Relaxed point defects in Mg2SiO4 (Pnma)

Each is one defect in a periodic cell, named by the atoms that it adds and removes. Nearby atoms may have rearranged, and its site needn't be the most stable one. Unless it was free, the lattice is the bulk crystal's, which may come from another functional.

One interstitial F atom (FMg32O64Si16, atomic moments summing to 0.9 μB), loosely relaxed in r2SCAN:
113
Lattice="0 -5.9748 -9.5043 0 5.9748 -9.5043 10.1837 -5.9748 0" pbc="T T T"
O 1.64 -0.215 -17.694
Si 0.937 -1.518 -16.992
Mg 5.067 -2.996 -16.642
Si 9.227 -4.508 -16.31
O 8.52 -5.81 -15.599
O 8.518 -3.208 -15.626
O 5.973 -1.447 -15.587
O 0.534 1.469 -15.582
O 0.919 -1.519 -15.374
O 5.627 -4.476 -15.276
O 3.412 -3.199 -15.333
O 3.423 0.158 -15.298
Si 4.105 -4.499 -14.604
Mg 10.146 -2.994 -14.268
Mg 2.812 -1.532 -14.303
Mg 0.002 -0.021 -14.267
Mg 7.385 -4.593 -14.228
Si 6.047 -1.333 -13.99
O 7.231 -2.373 -13.464
O 6.826 -6.317 -13.254
O 9.259 -4.5 -13.163
O 4.635 -1.614 -13.206
O 4.053 -4.517 -12.991
O 1.66 -2.815 -12.951
O 1.67 -0.227 -12.95
O 9.637 -7.491 -12.948
F 6.507 -3.999 -12.561
Si 0.95 -1.518 -12.239
Mg 7.898 -7.491 -11.869
Mg 5.163 -5.932 -11.915
Mg 2.246 -4.525 -11.935
Mg 5.078 -0.006 -11.874
Mg 2.255 1.474 -11.936
Mg 4.99 -3.041 -11.799
Mg 7.972 -1.488 -11.769
Si 9.21 -4.497 -11.544
O 8.509 -9.163 -10.833
O 6.012 -7.479 -10.794
O 8.496 -5.792 -10.834
O 0.529 -4.499 -10.842
O 8.537 -3.188 -10.813
O 6.028 -1.531 -10.802
O 0.533 1.462 -10.84
O 3.351 -5.813 -10.566
O 0.916 -1.513 -10.622
O 3.427 0.161 -10.574
O 5.622 1.477 -10.561
O 3.406 2.762 -10.573
O 0.922 4.46 -10.62
O 3.368 -3.217 -10.545
O 5.554 -4.543 -10.424
Si 4.121 1.47 -9.859
Si 4.04 -4.536 -9.818
Mg 2.796 -7.5 -9.561
Mg 10.171 -8.981 -9.518
Mg 10.159 -5.996 -9.524
Mg 7.34 -4.504 -9.468
Mg 10.182 -3.017 -9.515
Mg 2.786 -1.511 -9.542
Mg 7.351 1.486 -9.473
Mg 0 5.957 -9.517
Si 6.029 -7.48 -9.176
Si 6.034 -1.518 -9.173
O 6.726 -8.785 -8.457
O 4.523 -7.48 -8.478
O 6.742 -6.192 -8.451
O 6.738 -2.81 -8.453
O 4.529 -1.511 -8.477
O 6.735 -0.213 -8.463
O 9.251 -10.485 -8.422
O 9.239 -4.505 -8.407
O 9.616 -7.481 -8.205
O 4.054 -4.503 -8.202
O 1.632 -2.81 -8.193
O 9.622 -1.52 -8.2
O 1.641 -0.213 -8.202
O 4.149 1.473 -8.241
O 1.647 3.158 -8.2
Si 0.928 -1.508 -7.487
Mg 5.045 -5.971 -7.173
Mg 2.238 -4.497 -7.158
Mg 5.042 -3.004 -7.155
Mg 2.263 1.47 -7.181
Mg 7.895 -7.487 -7.122
Mg 7.893 -1.522 -7.107
Mg 5.082 -0.016 -7.13
Si 9.22 -4.506 -6.791
O 8.506 -5.8 -6.073
O 8.515 -3.201 -6.081
O 0.536 1.472 -6.084
O 5.992 -1.54 -6.05
O 5.604 -4.482 -5.851
O 0.903 -1.506 -5.871
O 3.397 -3.198 -5.812
O 3.423 0.176 -5.84
Si 4.117 -4.494 -5.11
Mg 10.177 -5.988 -4.755
Mg 7.354 -4.44 -4.77
Mg 2.806 -1.503 -4.8
Mg -0.001 2.968 -4.765
Si 6.027 -1.576 -4.43
O 6.641 -5.997 -3.736
O 9.246 -4.491 -3.658
O 6.692 -2.884 -3.705
O 4.537 -1.497 -3.71
O 4.128 -4.507 -3.491
O 1.663 -0.218 -3.459
O 9.646 -7.459 -3.426
O 1.65 -2.815 -3.447
Si 0.963 -1.51 -2.734
Mg 5.063 -3.001 -2.382
Si 9.213 -4.486 -2.042
O 8.503 -5.779 -1.32

One interstitial F atom (FMg32O64Si16, charge +2, atomic moments summing to 0.9 μB), loosely relaxed in r2SCAN:
113
Lattice="0 -5.9748 -9.5043 0 5.9748 -9.5043 10.1837 -5.9748 0" pbc="T T T"
O 1.622 -0.135 -17.682
Si 0.932 -1.459 -16.996
Mg 5.101 -2.983 -16.663
Si 9.019 -4.436 -16.385
F 0.452 1.517 -15.677
O 8.465 -5.748 -15.637
O 8.516 -3.137 -15.594
O 6.021 -1.476 -15.553
O 3.425 -3.216 -15.375
O 0.903 -1.434 -15.358
O 5.637 -4.48 -15.338
O 3.4 0.207 -15.336
Si 4.131 -4.505 -14.638
Mg 2.9 -1.579 -14.447
Mg 9.89 -6.057 -14.307
Mg 7.273 -4.443 -14.172
Si 6.043 -1.461 -13.935
O 1.466 0.577 -13.459
O 4.53 -1.49 -13.252
O 6.774 -6.171 -13.226
O 9.198 -4.455 -13.21
O 6.752 -2.756 -13.214
O 4.168 -4.481 -13.021
O 1.648 -2.894 -12.99
O 9.695 -7.442 -12.936
O 2.012 -0.446 -12.712
Si 0.919 -1.72 -12.173
Mg 5.089 -5.973 -11.907
Mg 2.299 -4.535 -11.921
Mg 5.084 -2.969 -11.915
Mg 5.054 0.017 -11.91
Mg 2.328 1.764 -11.867
Mg 7.87 -7.456 -11.836
Mg 7.872 -1.455 -11.847
Si 9.218 -4.46 -11.573
O 8.531 -9.123 -10.858
O 8.535 -5.771 -10.867
O 0.538 -4.458 -10.853
O 8.532 -3.159 -10.857
O 0.557 1.495 -10.908
O 6.021 -7.454 -10.795
O 5.997 -1.472 -10.806
O 3.431 -5.763 -10.584
O 5.644 -4.466 -10.606
O 3.425 -3.163 -10.592
O 0.937 -1.538 -10.597
O 3.413 0.233 -10.568
O 5.627 1.511 -10.6
O 3.452 2.843 -10.562
O 0.929 4.515 -10.63
Si 4.153 -4.459 -9.892
Si 4.145 1.518 -9.864
Mg 10.151 -8.962 -9.504
Mg 2.823 -7.433 -9.545
Mg 10.177 -5.956 -9.531
Mg 7.361 -4.465 -9.504
Mg 10.174 -2.962 -9.533
Mg 2.832 -1.47 -9.54
Mg 7.326 1.501 -9.544
Si 6.042 -7.458 -9.177
Si 6.03 -1.478 -9.19
O 6.755 -8.762 -8.471
O 4.546 -7.447 -8.461
O 6.758 -6.154 -8.477
O 6.746 -2.781 -8.486
O 4.537 -1.487 -8.468
O 6.745 -0.178 -8.48
O 9.208 -10.437 -8.449
O 9.252 -4.461 -8.444
O 4.186 -4.465 -8.272
O 4.166 1.51 -8.252
O 9.614 -7.454 -8.215
O 1.61 -2.82 -8.181
O 9.62 -1.463 -8.2
O 1.653 -0.208 -8.217
O 1.655 3.226 -8.195
Si 0.926 -1.49 -7.497
Mg 2.381 -4.457 -7.287
Mg 5.123 -5.952 -7.16
Mg 5.096 -2.969 -7.151
Mg 7.867 -1.529 -7.167
Mg 5.087 0.003 -7.16
Mg 2.276 1.492 -7.214
Mg 7.888 -7.393 -7.136
Si 9.222 -4.462 -6.826
O 8.507 -5.747 -6.099
O 8.534 -3.151 -6.106
O 6.029 -1.489 -6.052
O 0.545 1.501 -6.127
O 3.384 -3.187 -5.853
O 0.878 -1.505 -5.879
O 5.614 -4.465 -5.824
O 3.428 0.176 -5.849
Si 4.116 -4.459 -5.117
Mg 10.174 -5.935 -4.788
Mg 2.801 -1.481 -4.821
Mg 0.003 2.959 -4.824
Mg 10.072 -8.854 -4.714
Mg 7.357 -4.467 -4.736
Si 6.047 -1.491 -4.435
O 6.725 -6.134 -3.712
O 9.247 -4.446 -3.677
O 6.765 -2.781 -3.716
O 4.547 -1.487 -3.731
O 4.13 -4.445 -3.499
O 1.614 -2.715 -3.473
O 1.643 -0.145 -3.474
O 9.599 -7.393 -3.43
Si 0.924 -1.417 -2.742
Mg 5.123 -2.971 -2.404
Si 9.218 -4.465 -2.06
O 8.506 -5.751 -1.336
Mg 10.165 -5.965 -0.037

One O vacancy (Mg32O63Si16, charge +2), loosely relaxed in r2SCAN:
111
Lattice="0 -5.9748 -9.5043 0 5.9748 -9.5043 10.1837 -5.9748 0" pbc="T T T"
O 1.669 -0.261 -17.67
Si 0.918 -1.549 -16.977
Mg 5.121 -2.988 -16.623
Si 9.261 -4.465 -16.289
O 8.564 -5.776 -15.595
O 8.557 -3.174 -15.57
O 0.596 1.497 -15.611
O 6.024 -1.517 -15.512
O 0.913 -1.546 -15.354
O 5.633 -4.487 -15.304
O 3.408 -3.208 -15.333
O 3.494 0.138 -15.263
Si 4.13 -4.497 -14.601
Mg 2.833 -1.537 -14.267
Mg 10.102 -8.887 -14.172
Mg 7.37 -4.475 -14.217
Mg 0.009 0.003 -14.248
Mg 0.035 2.963 -14.248
Si 6.045 -1.517 -13.892
O 6.749 -6.153 -13.203
O 9.267 -4.486 -13.175
O 6.754 -2.812 -13.184
O 4.547 -1.509 -13.182
O 4.129 -4.479 -12.983
O 9.635 -7.437 -12.894
O 1.625 -2.804 -12.939
O 1.68 -0.205 -12.925
Si 0.963 -1.49 -12.209
Mg 7.872 -7.434 -11.862
Mg 5.063 -5.968 -11.882
Mg 2.244 -4.486 -11.909
Mg 5.087 -2.994 -11.873
Mg 5.122 0.009 -11.89
Mg 2.298 1.515 -11.933
Mg 7.894 -1.511 -11.822
Si 9.222 -4.477 -11.56
O 0.548 1.513 -10.854
O 8.478 -9.136 -10.847
O 6.016 -7.446 -10.781
O 8.53 -5.788 -10.848
O 0.524 -4.411 -10.792
O 8.5 -3.197 -10.834
O 6.017 -1.499 -10.766
O 3.387 -5.769 -10.563
O 0.948 -1.512 -10.574
O 3.461 0.256 -10.61
O 5.674 1.518 -10.587
O 3.455 2.83 -10.57
O 0.936 4.483 -10.592
O 5.582 -4.469 -10.538
O 3.359 -3.163 -10.497
Si 4.183 1.539 -9.883
Si 4.085 -4.48 -9.831
Mg 2.824 -7.465 -9.551
Mg 2.921 -1.359 -9.648
Mg 0.016 0.02 -9.62
Mg 9.973 -8.838 -9.54
Mg 0.017 -5.955 -9.505
Mg 7.33 -4.483 -9.515
Mg 10.14 -2.977 -9.533
Mg 7.35 1.477 -9.471
Si 6.046 -7.46 -9.165
Si 6.06 -1.506 -9.15
O 6.792 -8.75 -8.455
O 9.176 -4.522 -8.473
O 4.55 -1.497 -8.453
O 9.306 -10.381 -8.405
O 4.553 -7.476 -8.442
O 6.751 -6.161 -8.446
O 6.758 -2.807 -8.43
O 6.768 -0.201 -8.446
O 1.85 -0.281 -8.261
O 4.218 1.508 -8.263
O 4.077 -4.491 -8.206
O 9.62 -1.489 -8.201
O 1.596 3.109 -8.173
O 9.75 -7.332 -8.096
Mg 2.437 1.545 -7.259
Si 0.773 -0.735 -7.159
Mg 7.857 -7.518 -7.068
Mg 5.135 -5.988 -7.119
Mg 5.08 -2.989 -7.133
Mg 7.919 -1.481 -7.106
Mg 5.121 -0.003 -7.129
Mg 2.353 -4.772 -7.004
Si 9.123 -4.589 -6.873
O 0.526 0.881 -6.459
O 8.403 -5.804 -6.05
O 8.715 -3.234 -6.092
O 6.054 -1.501 -6.037
O 5.658 -4.47 -5.82
O 3.404 -3.241 -5.836
O 0.97 -1.534 -5.8
O 3.424 0.184 -5.832
Si 4.174 -4.49 -5.086
Mg 2.833 -1.524 -4.788
Mg 7.332 -4.5 -4.677
Mg 10.061 -6.028 -4.618
Si 6.057 -1.478 -4.42
O 6.76 -6.187 -3.685
O 9.26 -4.467 -3.651
O 6.782 -2.777 -3.718
O 4.554 -1.492 -3.722
O 4.197 -4.464 -3.479
O 9.628 -7.523 -3.395
O 1.688 -2.781 -3.432
O 1.603 -0.177 -3.424
Si 0.96 -1.506 -2.703
Mg 5.113 -2.964 -2.393
Si 9.222 -4.465 -2.018
O 8.531 -5.77 -1.318

One interstitial Mg atom (Mg33O64Si16, charge +2), relaxed in r2SCAN:
113
Lattice="0 -5.9748 -9.5043 0 5.9748 -9.5043 10.1837 -5.9748 0" pbc="T T T"
O 1.655 -0.258 -17.742
Si 0.928 -1.53 -16.993
Mg 5.077 -2.961 -16.654
Si 9.214 -4.507 -16.318
O 8.461 -3.206 -15.667
O 0.558 1.369 -15.678
O 8.491 -5.79 -15.581
O 6.025 -1.455 -15.537
O 0.903 -1.504 -15.376
O 5.617 -4.458 -15.336
O 3.429 -3.129 -15.33
O 3.417 0.183 -15.336
Si 4.126 -4.417 -14.618
Mg 10.12 -6.017 -14.273
Mg 7.249 -4.74 -14.318
Mg 2.792 -1.493 -14.306
Mg 8.765 -2.662 -13.885
Si 6.038 -1.446 -13.926
O 6.885 -2.736 -13.291
O 6.745 -6.228 -13.181
O 9.19 -4.448 -13.169
O 4.564 -1.525 -13.201
O 4.18 -4.466 -13.001
O 1.62 -0.144 -12.961
O 9.618 -7.455 -12.936
O 1.663 -2.756 -12.945
Si 0.939 -1.465 -12.234
Mg 5.094 -5.98 -11.87
Mg 2.264 -4.437 -11.903
Mg 5.068 -2.979 -11.866
Mg 5.063 0.003 -11.864
Mg 7.897 -7.476 -11.82
Mg 2.273 1.466 -11.814
Mg 7.842 -1.358 -11.637
Si 9.2 -4.479 -11.527
O 8.533 -9.116 -10.808
O 6.006 -7.467 -10.784
O 8.494 -5.771 -10.826
O 0.547 -4.472 -10.822
O 8.503 -3.152 -10.85
O 5.995 -1.49 -10.76
O 0.513 1.496 -10.829
O 3.429 -5.774 -10.574
O 5.641 -4.468 -10.576
O 3.425 -3.174 -10.565
O 0.931 -1.472 -10.615
O 5.632 1.484 -10.55
O 3.423 2.784 -10.552
O 0.912 4.49 -10.59
O 3.422 0.193 -10.549
Si 4.142 -4.478 -9.872
Si 4.139 1.493 -9.835
Mg 2.805 -7.48 -9.551
Mg 10.179 -8.951 -9.509
Mg 10.169 -5.973 -9.503
Mg 7.35 -4.479 -9.459
Mg 10.164 -2.994 -9.498
Mg 2.807 -1.487 -9.549
Mg 10.169 0.002 -9.503
Mg 7.353 1.515 -9.457
Si 6.019 -7.458 -9.172
Si 6.015 -1.486 -9.136
O 6.733 -8.749 -8.454
O 4.525 -7.449 -8.457
O 6.734 -6.158 -8.458
O 9.244 -10.458 -8.416
O 9.225 -4.497 -8.393
O 6.731 -2.791 -8.443
O 4.516 -1.498 -8.431
O 6.728 -0.191 -8.433
O 9.644 -7.468 -8.177
O 4.162 -4.475 -8.247
O 1.655 -2.817 -8.157
O 9.608 -1.499 -8.185
O 1.665 -0.199 -8.182
O 4.151 1.502 -8.223
O 1.624 3.144 -8.198
Si 0.958 -1.491 -7.481
Mg 2.316 -4.614 -7.369
Mg 7.884 -7.437 -7.195
Mg 2.26 1.505 -7.186
Mg 5.095 -5.966 -7.143
Mg 5.088 -2.986 -7.143
Mg 7.891 -1.535 -7.106
Mg 5.065 0.015 -7.137
Si 9.218 -4.507 -6.773
O 8.491 -3.216 -6.062
O 0.54 1.486 -6.073
O 8.538 -5.829 -6.048
O 5.978 -1.501 -6.005
O 5.59 -4.438 -5.806
O 0.964 -1.52 -5.839
O 3.414 0.261 -5.826
O 3.274 -3.221 -5.709
Si 4.117 -4.515 -5.08
Mg 1.389 -3.306 -5.123
Mg 10.171 -2.986 -4.752
Mg 7.365 -4.472 -4.699
Mg 2.911 -1.234 -4.694
Mg 0.038 0.045 -4.737
Si 6.031 -1.549 -4.388
O 6.734 -6.142 -3.673
O 6.729 -2.836 -3.676
O 4.541 -1.508 -3.67
O 9.253 -4.465 -3.633
O 4.127 -4.511 -3.468
O 1.668 -0.182 -3.427
O 9.601 -7.338 -3.331
O 1.694 -2.766 -3.34
Si 0.945 -1.463 -2.689
Mg 5.078 -3.003 -2.351
Si 9.228 -4.442 -2.016
O 8.501 -5.713 -1.266

One interstitial Mg atom (Mg33O64Si16), loosely relaxed in r2SCAN:
113
Lattice="0 -5.9748 -9.5043 0 5.9748 -9.5043 10.1837 -5.9748 0" pbc="T T T"
O 1.679 -0.264 -17.748
Si 0.942 -1.524 -16.988
Mg 5.096 -2.964 -16.646
Si 9.188 -4.527 -16.329
O 0.567 1.356 -15.787
O 8.295 -3.318 -15.684
O 8.523 -5.849 -15.585
O 6.02 -1.453 -15.537
O 0.922 -1.507 -15.37
O 5.622 -4.465 -15.329
O 3.438 -3.127 -15.326
O 3.431 0.153 -15.338
Si 4.136 -4.416 -14.613
Mg 10.156 -5.959 -14.254
Mg 7.269 -4.744 -14.326
Mg 2.806 -1.496 -14.296
Mg 8.885 -2.747 -13.884
Si 6.073 -1.449 -13.924
O 6.911 -2.724 -13.272
O 6.73 -6.239 -13.188
O 4.588 -1.537 -13.199
O 8.974 -4.596 -13.105
O 4.187 -4.463 -12.997
O 9.628 -7.462 -12.936
O 1.657 -2.783 -12.947
O 1.662 -0.191 -12.939
Si 0.944 -1.486 -12.232
Mg 5.094 -5.983 -11.878
Mg 2.253 -4.438 -11.906
Mg 5.109 -2.99 -11.877
Mg 5.064 0.001 -11.878
Mg 2.25 1.494 -11.866
Mg 7.902 -7.465 -11.827
Mg 7.859 -1.375 -11.645
Si 9.128 -4.518 -11.499
O 0.481 1.49 -10.864
O 8.526 -9.11 -10.818
O 5.997 -7.465 -10.785
O 0.533 -4.464 -10.818
O 8.465 -3.185 -10.791
O 6.006 -1.492 -10.756
O 8.478 -5.813 -10.735
O 3.432 -5.769 -10.58
O 5.643 -4.478 -10.564
O 3.44 -3.172 -10.584
O 0.921 -1.49 -10.615
O 3.425 0.193 -10.566
O 5.629 1.485 -10.551
O 0.945 4.499 -10.567
O 3.426 2.78 -10.539
Si 4.139 -4.474 -9.875
Si 4.134 1.484 -9.837
Mg 2.809 -7.478 -9.555
Mg 2.809 -1.484 -9.583
Mg 10.168 -8.947 -9.492
Mg 10.169 -5.97 -9.502
Mg 10.172 -2.993 -9.515
Mg 10.169 0.005 -9.503
Mg 7.347 1.511 -9.452
Mg 7.347 -4.482 -9.423
Si 6.024 -7.452 -9.171
Si 6.016 -1.493 -9.133
O 6.732 -8.748 -8.467
O 4.53 -7.451 -8.457
O 9.211 -10.467 -8.44
O 6.731 -6.16 -8.441
O 9.235 -4.476 -8.391
O 6.715 -2.796 -8.423
O 4.513 -1.49 -8.442
O 6.726 -0.2 -8.426
O 4.15 -4.475 -8.251
O 1.679 -0.155 -8.272
O 1.692 -2.783 -8.218
O 9.623 -1.502 -8.189
O 4.161 1.497 -8.223
O 1.633 3.143 -8.19
O 9.678 -7.456 -8.142
Si 1.031 -1.451 -7.507
Mg 2.297 -4.593 -7.362
Mg 2.256 1.498 -7.179
Mg 7.908 -7.46 -7.138
Mg 5.092 -5.966 -7.131
Mg 5.045 -2.978 -7.129
Mg 7.903 -1.531 -7.101
Mg 5.064 0.016 -7.13
Si 9.213 -4.479 -6.775
O 8.494 -5.775 -6.069
O 8.5 -3.183 -6.059
O 0.529 1.491 -6.072
O 5.97 -1.505 -6.01
O 1.189 -1.372 -5.902
O 5.569 -4.432 -5.808
O 3.428 0.27 -5.819
O 3.244 -3.244 -5.734
Si 4.083 -4.519 -5.085
Mg 1.271 -3.224 -5.122
Mg 10.181 -5.988 -4.753
Mg 10.17 -2.985 -4.752
Mg 7.351 -4.472 -4.712
Mg 2.885 -1.226 -4.682
Si 6.019 -1.553 -4.394
O 6.723 -6.12 -3.67
O 6.718 -2.841 -3.682
O 4.534 -1.502 -3.678
O 9.235 -4.462 -3.637
O 4.136 -4.515 -3.472
O 1.633 -0.12 -3.421
O 1.863 -2.65 -3.323
O 9.589 -7.327 -3.22
Si 0.968 -1.441 -2.678
Mg 5.062 -3.003 -2.362
Si 9.215 -4.444 -2.02
O 8.476 -5.703 -1.259

One interstitial Mg atom (Mg33O64Si16, charge +1, atomic moments summing to 0.4 μB), relaxed in r2SCAN:
113
Lattice="0 -5.9748 -9.5043 0 5.9748 -9.5043 10.1837 -5.9748 0" pbc="T T T"
O 1.668 -0.26 -17.746
Si 0.935 -1.525 -16.991
Mg 5.091 -2.963 -16.651
Si 9.198 -4.518 -16.323
O 8.357 -3.272 -15.676
O 0.564 1.357 -15.742
O 8.51 -5.825 -15.585
O 6.027 -1.454 -15.536
O 0.912 -1.506 -15.373
O 5.622 -4.461 -15.333
O 3.438 -3.127 -15.329
O 3.425 0.161 -15.336
Si 4.135 -4.415 -14.615
Mg 10.133 -5.988 -14.264
Mg 7.263 -4.74 -14.319
Mg 2.799 -1.495 -14.301
Mg 8.86 -2.731 -13.876
Si 6.064 -1.449 -13.924
O 6.913 -2.725 -13.285
O 6.729 -6.235 -13.184
O 4.583 -1.535 -13.2
O 9.041 -4.561 -13.12
O 4.187 -4.462 -12.999
O 1.634 -0.16 -12.953
O 9.62 -7.461 -12.936
O 1.661 -2.765 -12.946
Si 0.938 -1.472 -12.236
Mg 5.091 -5.982 -11.873
Mg 2.258 -4.435 -11.904
Mg 5.092 -2.985 -11.87
Mg 5.066 0.002 -11.876
Mg 7.895 -7.472 -11.823
Mg 2.261 1.485 -11.841
Mg 7.853 -1.368 -11.648
Si 9.148 -4.512 -11.503
O 0.489 1.493 -10.855
O 8.528 -9.112 -10.812
O 5.996 -7.466 -10.783
O 8.481 -5.805 -10.757
O 0.54 -4.467 -10.818
O 8.477 -3.176 -10.814
O 6.003 -1.491 -10.757
O 3.427 -5.772 -10.578
O 5.642 -4.474 -10.568
O 3.436 -3.173 -10.576
O 0.924 -1.48 -10.618
O 3.427 0.192 -10.563
O 5.631 1.484 -10.553
O 0.929 4.493 -10.579
O 3.423 2.78 -10.544
Si 4.14 -4.478 -9.874
Si 4.138 1.487 -9.838
Mg 2.804 -7.481 -9.552
Mg 2.81 -1.485 -9.574
Mg 10.173 -8.947 -9.499
Mg 10.17 -5.971 -9.503
Mg 10.166 -2.994 -9.508
Mg 10.169 0.004 -9.503
Mg 7.352 1.513 -9.455
Mg 7.346 -4.483 -9.434
Si 6.019 -7.455 -9.17
Si 6.017 -1.49 -9.134
O 6.734 -8.748 -8.464
O 4.525 -7.451 -8.455
O 9.227 -10.46 -8.428
O 6.73 -6.16 -8.444
O 9.232 -4.487 -8.389
O 6.72 -2.795 -8.431
O 4.515 -1.494 -8.439
O 6.729 -0.196 -8.43
O 9.668 -7.46 -8.151
O 4.153 -4.477 -8.25
O 1.679 -2.792 -8.193
O 9.616 -1.5 -8.188
O 1.676 -0.163 -8.249
O 4.161 1.498 -8.225
O 1.627 3.144 -8.195
Si 1.01 -1.456 -7.503
Mg 2.304 -4.601 -7.36
Mg 7.895 -7.453 -7.166
Mg 2.262 1.504 -7.183
Mg 5.09 -5.969 -7.133
Mg 5.063 -2.982 -7.137
Mg 7.898 -1.534 -7.103
Mg 5.066 0.014 -7.135
Si 9.218 -4.496 -6.771
O 8.523 -5.807 -6.054
O 8.496 -3.202 -6.061
O 0.537 1.493 -6.071
O 5.97 -1.505 -6.009
O 1.117 -1.407 -5.886
O 5.574 -4.433 -5.807
O 3.428 0.267 -5.823
O 3.244 -3.243 -5.722
Si 4.094 -4.519 -5.084
Mg 1.297 -3.238 -5.131
Mg 10.17 -2.984 -4.751
Mg 7.358 -4.472 -4.706
Mg 2.894 -1.228 -4.688
Mg 0.024 0.02 -4.743
Si 6.022 -1.553 -4.392
O 6.732 -6.129 -3.671
O 6.719 -2.841 -3.678
O 4.535 -1.507 -3.674
O 9.244 -4.462 -3.634
O 4.13 -4.514 -3.472
O 1.647 -0.144 -3.422
O 9.593 -7.325 -3.265
O 1.799 -2.697 -3.331
Si 0.959 -1.451 -2.684
Mg 5.066 -3.005 -2.357
Si 9.221 -4.443 -2.016
O 8.489 -5.708 -1.261

One interstitial Si atom (Mg32O64Si17, charge +2), loosely relaxed in r2SCAN:
113
Lattice="0 -5.9748 -9.5043 0 5.9748 -9.5043 10.1837 -5.9748 0" pbc="T T T"
O 1.66 -0.252 -17.722
Si 0.943 -1.536 -16.986
Mg 5.092 -2.953 -16.65
Si 9.184 -4.604 -16.32
O 0.53 1.369 -15.683
O 8.541 -5.917 -15.563
O 8.246 -3.433 -15.63
O 6.069 -1.424 -15.561
O 0.936 -1.529 -15.369
O 5.62 -4.43 -15.307
O 3.436 -3.116 -15.331
O 3.435 0.148 -15.319
Si 4.128 -4.396 -14.604
Mg 7.269 -4.802 -14.378
Mg 10.181 -6.045 -14.295
Mg 2.82 -1.506 -14.306
Si 8.949 -2.686 -14.007
Si 6.166 -1.384 -13.961
O 7.259 -2.566 -13.438
O 6.725 -6.217 -13.18
O 9.055 -4.337 -13.165
O 4.713 -1.614 -13.223
O 4.163 -4.456 -12.985
O 1.625 -0.157 -12.958
O 9.62 -7.455 -12.948
O 1.676 -2.763 -12.933
Si 0.934 -1.474 -12.234
Mg 5.086 -5.975 -11.861
Mg 2.227 -4.47 -11.898
Mg 5.093 0.016 -11.88
Mg 7.889 -7.488 -11.833
Mg 4.945 -2.961 -11.795
Mg 2.272 1.477 -11.846
Mg 7.841 -1.376 -11.595
Si 9.135 -4.444 -11.501
O 8.475 -5.778 -10.85
O 0.476 1.525 -10.882
O 8.534 -9.117 -10.812
O 6 -7.464 -10.784
O 0.538 -4.478 -10.803
O 8.43 -3.169 -10.764
O 5.981 -1.504 -10.756
O 3.411 -5.787 -10.572
O 5.606 -4.455 -10.563
O 0.908 -1.474 -10.618
O 3.44 0.184 -10.576
O 5.636 1.488 -10.552
O 3.418 2.774 -10.552
O 0.947 4.467 -10.551
O 3.377 -3.19 -10.541
Si 4.108 -4.494 -9.852
Si 4.14 1.485 -9.842
Mg 2.799 -1.472 -9.573
Mg 10.178 -8.955 -9.487
Mg 2.812 -7.496 -9.533
Mg 10.149 -5.966 -9.529
Mg 10.169 -3.004 -9.481
Mg 10.178 -0.009 -9.498
Mg 7.348 1.518 -9.457
Mg 7.32 -4.462 -9.433
Si 6.027 -7.452 -9.171
Si 5.999 -1.485 -9.124
O 6.751 -8.738 -8.456
O 4.535 -7.447 -8.452
O 6.737 -6.148 -8.464
O 9.23 -10.477 -8.41
O 9.221 -4.496 -8.398
O 6.699 -2.791 -8.418
O 4.497 -1.484 -8.433
O 6.724 -0.194 -8.427
O 1.67 -0.145 -8.297
O 4.139 -4.482 -8.233
O 1.671 -2.788 -8.176
O 9.62 -1.51 -8.178
O 4.164 1.503 -8.228
O 1.636 3.139 -8.194
O 9.667 -7.46 -8.132
Si 1.023 -1.425 -7.521
Mg 2.3 -4.597 -7.329
Mg 7.897 -7.435 -7.171
Mg 2.264 1.5 -7.186
Mg 5.098 -5.954 -7.139
Mg 5.03 -2.971 -7.126
Mg 7.887 -1.577 -7.109
Mg 5.058 0.028 -7.128
Si 9.216 -4.498 -6.779
O 8.5 -5.796 -6.063
O 8.5 -3.207 -6.058
O 0.533 1.473 -6.08
O 5.956 -1.489 -6.001
O 1.208 -1.329 -5.921
O 5.565 -4.414 -5.8
O 3.435 0.286 -5.819
O 3.211 -3.258 -5.721
Mg 1.225 -3.139 -5.186
Si 4.084 -4.516 -5.079
Mg 10.171 -6.02 -4.776
Mg 0.004 2.961 -4.75
Mg 7.362 -4.43 -4.716
Mg 2.892 -1.209 -4.696
Si 6.011 -1.539 -4.386
O 6.736 -6.062 -3.659
O 6.723 -2.819 -3.675
O 4.523 -1.502 -3.666
O 9.257 -4.496 -3.628
O 4.122 -4.519 -3.468
O 1.72 -2.757 -3.357
O 1.584 -0.198 -3.409
O 9.533 -7.48 -3.147
Si 0.944 -1.508 -2.649
Mg 5.067 -3.002 -2.352
Si 9.222 -4.453 -2.009
O 8.492 -5.714 -1.246
